Relaxed crystal structures

CeOs3 (Pm-3m), relaxed in PBE:
{"group": "Pm-3m", "cell": {"a": 4.076}, "sites": [["Ce", "1a", 0, 0, 0], ["Os", "3c", 0, 0.5, 0.5]]}

Hf3Os (Pm-3m), relaxed in PBE:
{"group": "Pm-3m", "cell": {"a": 4.289}, "sites": [["Os", "1a", 0, 0, 0], ["Hf", "3c", 0, 0.5, 0.5]]}

Hf3Al (Pm-3m), relaxed in PBE:
{"group": "Pm-3m", "cell": {"a": 4.338}, "sites": [["Al", "1a", 0, 0, 0], ["Hf", "3c", 0, 0.5, 0.5]]}
